YLuAt6 (Amm2)

YLuAt6 was built from LaAt3 (Cmcm; itself a constructed crystal) by replacing La by Lu, then replacing 50% of the Lu by Y in an ordered pattern.

Method
We optimised the atoms and lattice with plane-wave r2SCAN+D3(BJ) in our DFT code, keeping the symmetry. We then ran the hybrid HSE06+D3(BJ) (VASP) on the result. For comparison we relaxed it with rVV10 (our DFT code).

Computing times, on virtual CPUs of a shared AMD EPYC server
Method | k-points | One run
r2SCAN+D3(BJ) (our DFT code) | 7×7×3 | 1.9 min on 2 CPUs
rVV10 (our DFT code) | 7×7×3 | 85 s on 2 CPUs
r2SCAN+rVV10 (VASP) | 7×7×3 | not given
MGGAC (VASP) | 7×7×3 | not given
HSE06+D3(BJ) (VASP) | 4×4×1 | not given
One run is the wall time to compute the 8-atom cell from scratch, at fixed geometry with those k-points, plus any analysis of its bands, orbitals and charges, which differs between methods.

Spin-orbit coupling splits the 6p bands of At by 2 eV or more, so the gaps, masses and densities of states of a method without it are rough.

Structure
The crystal is orthorhombic (Amm2). Its primitive cell in extended XYZ format, in Å:
8
Lattice="2.0327 -7.1419 0 2.0327 7.1419 0 0 0 11.6705" pbc="T T T"
Y 2.033 -3.169 2.918
Lu 2.033 3.165 8.753
At 2.033 1.581 2.918
At 2.033 -1.636 8.753
At 2.033 -5.241 6.762
At 2.033 5.27 4.942
At 2.033 5.27 0.893
At 2.033 -5.241 10.744

Properties
Band gap (eV): r2SCAN+D3(BJ) gives 2.00, HSE06+D3(BJ) gives 2.50, rVV10 gives 1.32
Formation energy (eV/atom): r2SCAN+D3(BJ) gives −1.552, rVV10 gives −1.259
Volume per atom (Å³): r2SCAN+D3(BJ) gives 42.36, rVV10 gives 41.25
Harmonic-mean electron mass (m_e): r2SCAN+D3(BJ) gives 0.672, rVV10 gives 0.535

In r2SCAN+D3(BJ) the gap is indirect; the valence edge is mainly At p; the conduction edge is mainly Y d. The hybrid HSE06+D3(BJ) in our DFT code has no result, as it relaxes the crystal to another structure.

Stability
At 0 K, r2SCAN+D3(BJ) finds no imaginary vibration at the zone centre, though rVV10 finds a vibration that is very soft or unstable.